Relaxed point defects in Ta4BTe8 (Pbam)

Each is one defect in a periodic cell, named by the atoms that it adds and removes. Nearby atoms may have rearranged, and its site needn't be the most stable one. Unless it was free, the lattice is the bulk crystal's, which may come from another functional.

One interstitial B atom (B7Ta24Te48), relaxed in r2SCAN+rVV10 with the lattice free:
79
Lattice="-0.0002 0.0003 10.7995 11.1951 -0.0203 10.799 -0.0295 16.9294 21.5994" pbc="T T T"
Te 1.069 3.142 5.372
Ta 1.871 1.226 7.189
Te 7.774 0.07 8.986
Te 1.068 3.137 9.011
Te 4.286 2.895 10.762
Te 3.298 5.592 10.78
Ta 1.894 1.27 10.97
Te 7.814 0.119 12.589
Ta 10.43 1.212 12.585
B 2.997 2.483 12.589
Te 0.895 3.459 12.59
Ta 1.894 1.274 14.213
Te 4.287 2.895 14.416
Te 8.933 2.881 14.415
Te 3.301 5.59 14.399
Te 7.774 0.076 16.192
Ta 10.385 1.151 16.205
Te 6.606 5.231 16.202
Ta 4.746 7.241 16.201
Te 2.129 8.328 16.183
Te 1.317 11.364 17.899
Te 8.9 2.838 17.992
Te 4.275 2.886 17.989
Te 3.288 5.532 17.992
Te 9.861 5.51 17.992
Ta 7.402 7.186 17.991
B 5.59 8.457 17.99
Ta 3.772 9.699 17.983
Ta 10.385 1.146 19.776
Te 6.602 5.234 19.779
Ta 4.743 7.247 19.782
Te 2.127 8.347 19.795
Te 9.049 8.578 19.774
Ta 6.433 9.647 19.794
Te 4.543 11.644 19.8
Te 9.863 5.536 21.337
Te 8.93 2.882 21.562
Ta 7.42 7.185 21.569
B 5.604 8.442 21.587
Ta 3.779 9.689 21.611
Te 2.291 13.95 21.607
Te 1.297 11.309 21.783
Te 6.674 5.232 23.388
Ta 4.772 7.234 23.388
Te 2.139 8.289 23.395
Te 9.069 8.522 23.389
Ta 6.457 9.63 23.391
Te 4.59 11.638 23.395
Ta 0.879 15.697 23.389
Te 1.305 11.313 25.089
Ta 7.423 7.181 25.208
B 5.61 8.436 25.193
Ta 3.785 9.684 25.179
Te 7.911 11.35 25.187
Te 2.303 13.965 25.178
Te 6.954 13.983 25.17
B 0.027 16.915 25.18
Te 9.864 5.534 25.443
Te 3.442 16.788 26.948
Te 9.054 8.571 27.006
Ta 6.44 9.643 26.986
Te 4.564 11.643 26.975
Ta 0.87 15.703 26.984
Te 7.887 11.366 28.789
Te 2.306 13.981 28.784
Te 6.941 13.991 28.76
B 0.027 16.898 28.789
Te 10.185 13.679 30.593
Ta 0.866 15.698 30.595
Te 3.437 16.78 30.633
Te 7.903 11.356 32.393
Te 6.95 13.985 32.437
Ta 9.399 15.646 32.397
B 0.025 16.91 32.399
Te 10.18 13.701 34.192
Te 3.547 16.528 34.194
Ta 9.4 15.652 35.983
Te 10.189 13.687 37.781
Ta 9.4 15.627 39.587
